Relaxed crystal structures

Cr2TaO6 (P42/mnm), relaxed in PBE:
{"group": "P4_2/mnm", "cell": {"a": 4.607, "c": 8.946}, "sites": [["Cr", "4e", 0, 0, 0.3334], ["Ta", "2a", 0, 0, 0], ["O", "4f", 0.3092, 0.3092, 0], ["O", "8j", 0.2998, 0.2998, 0.3328]]}

Cr2SbO6 (P42/mnm), relaxed in PBE:
{"group": "P4_2/mnm", "cell": {"a": 4.572, "c": 9.119}, "sites": [["Cr", "4e", 0, 0, 0.3336], ["Sb", "2a", 0, 0, 0], ["O", "4f", 0.3116, 0.3116, 0], ["O", "8j", 0.3023, 0.3023, 0.3297]]}

Mn2SbO6 (P42/mnm), relaxed in PBE:
{"group": "P4_2/mnm", "cell": {"a": 4.629, "c": 8.992}, "sites": [["Mn", "4e", 0, 0, 0.3344], ["Sb", "2a", 0, 0, 0], ["O", "4f", 0.3141, 0.3141, 0], ["O", "8j", 0.305, 0.305, 0.327]]}

Fe2TeO6 (P42/mnm), relaxed in PBE:
{"group": "P4_2/mnm", "cell": {"a": 4.665, "c": 9.177}, "sites": [["Fe", "4e", 0, 0, 0.3349], ["Te", "2a", 0, 0, 0], ["O", "4f", 0.2985, 0.2985, 0], ["O", "8j", 0.306, 0.306, 0.3374]]}

Mn2TaO6 (P42/mnm), relaxed in PBE:
{"group": "P4_2/mnm", "cell": {"a": 4.629, "c": 8.783}, "sites": [["Mn", "4e", 0, 0, 0.3325], ["Ta", "2a", 0, 0, 0], ["O", "4f", 0.3112, 0.3112, 0], ["O", "8j", 0.3024, 0.3024, 0.3299]]}

MnCr2O6 (P42/mnm), relaxed in PBE:
{"group": "P4_2/mnm", "cell": {"a": 4.446, "c": 8.652}, "sites": [["Cr", "4e", 0, 0, 0.3325], ["Mn", "2a", 0, 0, 0], ["O", "4f", 0.3033, 0.3033, 0], ["O", "8j", 0.3025, 0.3025, 0.3341]]}
